Relaxed structures: F-43m ScPtSb(110) on P63/mmc MoTe2(0001)

4 cells of ScPtSb(110) on 10 of MoTe2(0001), with [001] along [1-100]; the film is strained by −1.1% and −3.1% in the plane and +1.9% along its normal. The learned potential PET-MAD placed the film on the substrate, for up to three pairs of terminations. DFT then relaxed up to 6 Å on each side of the interface, with the rest of the substrate held and the rest of the film rigid, and the same atoms of each slab alone.

The interface (40 Mo, 40 Pt, 40 Sb, 40 Sc and 80 Te atoms), relaxed in r2SCAN+rVV10:
240
Lattice="0 6.1415 0 -17.7291 0 0 0 0 61.44" pbc="T T F"
Te -15.961 1.024 6.52
Te -12.415 1.024 6.52
Te -8.87 1.024 6.52
Te -5.324 1.024 6.52
Te -1.778 1.024 6.52
Te -14.188 4.094 6.52
Te -10.642 4.094 6.52
Te -7.097 4.094 6.52
Te -3.551 4.094 6.52
Te -0.005 4.094 6.52
Mo -14.19 2.048 8.31
Mo -10.644 2.048 8.31
Mo -7.099 2.048 8.31
Mo -3.553 2.048 8.31
Mo -0.007 2.048 8.31
Mo -15.963 5.119 8.31
Mo -12.417 5.119 8.31
Mo -8.871 5.119 8.31
Mo -5.326 5.119 8.31
Mo -1.78 5.119 8.31
Te -15.962 1.024 10.104
Te -12.416 1.024 10.104
Te -8.87 1.024 10.104
Te -5.325 1.024 10.104
Te -1.779 1.024 10.104
Te -14.189 4.094 10.104
Te -10.643 4.094 10.104
Te -7.098 4.094 10.104
Te -3.552 4.094 10.104
Te -0.006 4.094 10.104
Te -14.183 2.047 13.582
Te -10.637 2.047 13.582
Te -7.092 2.047 13.582
Te -3.546 2.047 13.582
Te 0 2.047 13.582
Te -15.956 5.118 13.582
Te -12.41 5.118 13.582
Te -8.865 5.118 13.582
Te -5.319 5.118 13.582
Te -1.773 5.118 13.582
Mo -15.956 1.024 15.377
Mo -12.41 1.024 15.377
Mo -8.865 1.024 15.377
Mo -5.319 1.024 15.377
Mo -1.773 1.024 15.377
Mo -14.183 4.094 15.377
Mo -10.637 4.094 15.377
Mo -7.092 4.094 15.377
Mo -3.546 4.094 15.377
Mo 0 4.094 15.377
Te -14.183 2.047 17.172
Te -10.637 2.047 17.172
Te -7.092 2.047 17.172
Te -3.546 2.047 17.172
Te 0 2.047 17.172
Te -15.956 5.118 17.172
Te -12.41 5.118 17.172
Te -8.865 5.118 17.172
Te -5.319 5.118 17.172
Te -1.773 5.118 17.172
Te -15.956 1.024 20.701
Te -12.41 1.024 20.701
Te -8.865 1.024 20.701
Te -5.319 1.024 20.701
Te -1.773 1.024 20.701
Te -14.183 4.094 20.701
Te -10.637 4.094 20.701
Te -7.092 4.094 20.701
Te -3.546 4.094 20.701
Te 0 4.094 20.701
Mo -14.183 2.047 22.497
Mo -10.637 2.047 22.497
Mo -7.092 2.047 22.497
Mo -3.546 2.047 22.497
Mo 0 2.047 22.497
Mo -15.956 5.118 22.497
Mo -12.41 5.118 22.497
Mo -8.865 5.118 22.497
Mo -5.319 5.118 22.497
Mo -1.773 5.118 22.497
Te -15.956 1.024 24.292
Te -12.41 1.024 24.292
Te -8.865 1.024 24.292
Te -5.319 1.024 24.292
Te -1.773 1.024 24.292
Te -14.183 4.094 24.292
Te -10.637 4.094 24.292
Te -7.092 4.094 24.292
Te -3.546 4.094 24.292
Te 0 4.094 24.292
Te -8.891 5.172 27.744
Te -5.325 5.194 27.684
Te -1.757 5.173 27.741
Te -17.709 2.041 27.795
Te -14.189 1.993 27.846
Te -10.668 2.037 27.797
Te -7.115 2.1 27.761
Te -3.534 2.102 27.761
Te -15.957 5.159 27.856
Te -12.421 5.159 27.858
Mo -5.325 1.055 29.528
Mo -7.073 4.205 29.504
Mo -3.574 4.209 29.503
Mo -8.877 1.058 29.583
Mo -1.771 1.058 29.58
Mo -14.19 4.012 29.583
Mo -10.587 4.066 29.555
Mo -0.061 4.071 29.554
Mo -15.991 1.09 29.698
Mo -12.389 1.091 29.701
Te -7.058 2.16 31.276
Te -3.587 2.16 31.271
Te -15.977 5.045 31.346
Te -12.401 5.042 31.345
Te -8.857 5.126 31.353
Te -1.792 5.13 31.354
Te -5.324 5.182 31.359
Te -14.193 2.096 31.491
Te -10.525 2.12 31.457
Te -0.126 2.122 31.455
Sc -7.578 3.804 34.076
Sc -3.114 3.803 34.073
Sc -16.403 3.869 34.13
Sc -12.016 3.87 34.132
Sb -7.56 0.636 34.224
Sb -3.131 0.636 34.218
Pt -14.21 2.273 34.193
Pt -9.802 2.254 34.189
Pt -0.889 2.254 34.192
Sb -16.408 0.65 34.344
Sb -12.012 0.651 34.347
Pt -5.346 2.221 34.355
Sc -9.78 0.676 36.435
Sc -5.346 0.686 36.45
Sc -0.913 0.678 36.433
Sb -9.783 3.714 36.435
Sb -0.91 3.716 36.434
Sc -14.211 0.658 36.473
Sb -14.211 3.699 36.459
Sb -5.346 3.765 36.468
Pt -16.423 5.204 36.548
Pt -11.998 5.203 36.549
Pt -7.578 5.226 36.486
Pt -3.115 5.228 36.483
Sb -7.562 0.617 38.745
Sb -3.131 0.617 38.744
Pt -14.211 2.168 38.745
Pt -9.774 2.175 38.73
Pt -5.346 2.185 38.736
Pt -0.919 2.176 38.729
Sc -7.566 3.71 38.735
Sc -3.127 3.711 38.734
Sb -16.433 0.614 38.76
Sb -11.989 0.614 38.761
Sc -16.429 3.695 38.758
Sc -11.993 3.694 38.759
Sc -14.211 0.647 41.02
Sc -9.779 0.647 41.02
Sc -5.347 0.647 41.02
Sc -0.914 0.647 41.02
Sb -14.211 3.687 41.02
Sb -9.779 3.687 41.02
Sb -5.346 3.687 41.02
Sb -0.914 3.687 41.02
Pt -16.427 5.244 41.02
Pt -11.995 5.244 41.02
Pt -7.563 5.244 41.02
Pt -3.131 5.244 41.02
Sb -16.427 0.617 43.304
Sb -11.995 0.617 43.304
Sb -7.562 0.617 43.304
Sb -3.13 0.617 43.304
Pt -14.211 2.173 43.304
Pt -9.779 2.173 43.304
Pt -5.347 2.173 43.304
Pt -0.915 2.173 43.304
Sc -16.427 3.718 43.304
Sc -11.995 3.718 43.304
Sc -7.563 3.718 43.304
Sc -3.131 3.718 43.304
Sc -14.211 0.647 45.589
Sc -9.779 0.647 45.589
Sc -5.347 0.647 45.589
Sc -0.914 0.647 45.589
Sb -14.211 3.687 45.589
Sb -9.779 3.687 45.589
Sb -5.346 3.687 45.589
Sb -0.914 3.687 45.589
Pt -16.427 5.244 45.589
Pt -11.995 5.244 45.589
Pt -7.563 5.244 45.589
Pt -3.131 5.244 45.589
Sb -16.427 0.617 47.873
Sb -11.995 0.617 47.873
Sb -7.562 0.617 47.873
Sb -3.13 0.617 47.873
Pt -14.211 2.173 47.873
Pt -9.779 2.173 47.873
Pt -5.347 2.173 47.873
Pt -0.915 2.173 47.873
Sc -16.427 3.718 47.874
Sc -11.995 3.718 47.874
Sc -7.563 3.718 47.874
Sc -3.131 3.718 47.874
Sc -14.211 0.647 50.158
Sc -9.779 0.647 50.158
Sc -5.347 0.647 50.158
Sc -0.914 0.647 50.158
Sb -14.211 3.687 50.158
Sb -9.779 3.687 50.158
Sb -5.346 3.687 50.158
Sb -0.914 3.687 50.158
Pt -16.427 5.244 50.158
Pt -11.995 5.244 50.158
Pt -7.563 5.244 50.158
Pt -3.131 5.244 50.158
Sb -16.427 0.63 52.432
Sb -11.995 0.63 52.432
Sb -7.563 0.63 52.432
Sb -3.131 0.63 52.432
Pt -14.215 2.161 52.431
Pt -9.783 2.161 52.431
Pt -5.35 2.161 52.431
Pt -0.918 2.161 52.431
Sc -16.427 3.705 52.443
Sc -11.995 3.705 52.443
Sc -7.562 3.705 52.443
Sc -3.13 3.705 52.443
Sc -14.21 0.564 54.631
Sc -9.778 0.564 54.631
Sc -5.346 0.564 54.631
Sc -0.914 0.564 54.631
Pt -16.428 5.136 54.552
Pt -11.996 5.136 54.552
Pt -7.564 5.136 54.552
Pt -3.131 5.136 54.552
Sb -14.21 3.57 54.917
Sb -9.777 3.57 54.917
Sb -5.345 3.57 54.917
Sb -0.913 3.57 54.917

The strained slab of F-43m ScPtSb(110) alone (40 Pt, 40 Sb and 40 Sc atoms), relaxed in r2SCAN+rVV10:
120
Lattice="0 6.1415 0 -17.7291 0 0 0 0 34.56" pbc="T T F"
Sb -16.427 0.478 6.804
Sb -11.995 0.478 6.804
Sb -7.563 0.478 6.804
Sb -3.131 0.478 6.804
Sc -16.427 3.623 7.11
Sc -11.995 3.623 7.11
Sc -7.563 3.623 7.11
Sc -3.131 3.623 7.11
Pt -14.211 2.088 7.204
Pt -9.779 2.088 7.204
Pt -5.347 2.088 7.204
Pt -0.915 2.088 7.204
Sc -14.211 0.642 9.28
Sc -9.779 0.642 9.28
Sc -5.346 0.642 9.28
Sc -0.914 0.642 9.28
Sb -14.211 3.715 9.302
Sb -9.779 3.715 9.302
Sb -5.347 3.715 9.302
Sb -0.914 3.715 9.302
Pt -16.427 5.212 9.318
Pt -11.995 5.212 9.318
Pt -7.563 5.212 9.318
Pt -3.13 5.212 9.318
Sb -16.427 0.628 11.566
Sb -11.995 0.628 11.566
Sb -7.563 0.627 11.566
Sb -3.13 0.627 11.566
Pt -14.211 2.185 11.574
Pt -9.779 2.185 11.574
Pt -5.346 2.185 11.574
Pt -0.914 2.185 11.574
Sc -16.427 3.723 11.577
Sc -11.995 3.723 11.577
Sc -7.563 3.723 11.577
Sc -3.13 3.723 11.577
Sc -14.211 0.665 13.847
Sc -9.779 0.665 13.847
Sc -5.346 0.665 13.847
Sc -0.914 0.665 13.847
Sb -14.211 3.705 13.847
Sb -9.778 3.705 13.847
Sb -5.346 3.705 13.847
Sb -0.914 3.705 13.847
Pt -16.427 5.262 13.847
Pt -11.995 5.262 13.847
Pt -7.563 5.262 13.847
Pt -3.131 5.262 13.847
Sb -16.427 0.634 16.132
Sb -11.995 0.634 16.132
Sb -7.562 0.634 16.132
Sb -3.13 0.634 16.132
Pt -14.211 2.191 16.131
Pt -9.779 2.191 16.131
Pt -5.347 2.191 16.131
Pt -0.914 2.191 16.131
Sc -16.427 3.736 16.132
Sc -11.995 3.736 16.132
Sc -7.563 3.736 16.132
Sc -3.13 3.736 16.132
Sc -14.211 0.665 18.416
Sc -9.779 0.665 18.416
Sc -5.346 0.665 18.416
Sc -0.914 0.665 18.416
Sb -14.211 3.705 18.416
Sb -9.778 3.705 18.416
Sb -5.346 3.705 18.416
Sb -0.914 3.705 18.416
Pt -16.427 5.262 18.416
Pt -11.995 5.262 18.416
Pt -7.563 5.262 18.416
Pt -3.131 5.262 18.416
Sb -16.427 0.634 20.7
Sb -11.995 0.634 20.7
Sb -7.562 0.634 20.7
Sb -3.13 0.634 20.7
Pt -14.211 2.191 20.7
Pt -9.779 2.191 20.7
Pt -5.347 2.191 20.7
Pt -0.914 2.191 20.7
Sc -16.427 3.736 20.701
Sc -11.995 3.736 20.701
Sc -7.563 3.736 20.701
Sc -3.13 3.736 20.701
Sc -14.211 0.665 22.985
Sc -9.779 0.665 22.985
Sc -5.346 0.665 22.985
Sc -0.914 0.665 22.985
Sb -14.211 3.705 22.985
Sb -9.778 3.705 22.985
Sb -5.346 3.705 22.985
Sb -0.914 3.705 22.985
Pt -16.427 5.262 22.985
Pt -11.995 5.262 22.985
Pt -7.563 5.262 22.985
Pt -3.131 5.262 22.985
Sb -16.427 0.648 25.259
Sb -11.995 0.648 25.259
Sb -7.563 0.648 25.259
Sb -3.131 0.648 25.259
Pt -14.215 2.179 25.258
Pt -9.782 2.179 25.258
Pt -5.35 2.179 25.258
Pt -0.918 2.179 25.258
Sc -16.427 3.722 25.27
Sc -11.995 3.722 25.27
Sc -7.562 3.722 25.27
Sc -3.13 3.722 25.27
Pt -16.428 5.154 27.379
Pt -11.996 5.154 27.379
Pt -7.563 5.154 27.379
Pt -3.131 5.154 27.379
Sc -14.21 0.582 27.459
Sc -9.778 0.582 27.459
Sc -5.346 0.582 27.459
Sc -0.914 0.582 27.459
Sb -14.21 3.588 27.744
Sb -9.777 3.588 27.744
Sb -5.345 3.588 27.744
Sb -0.913 3.588 27.744
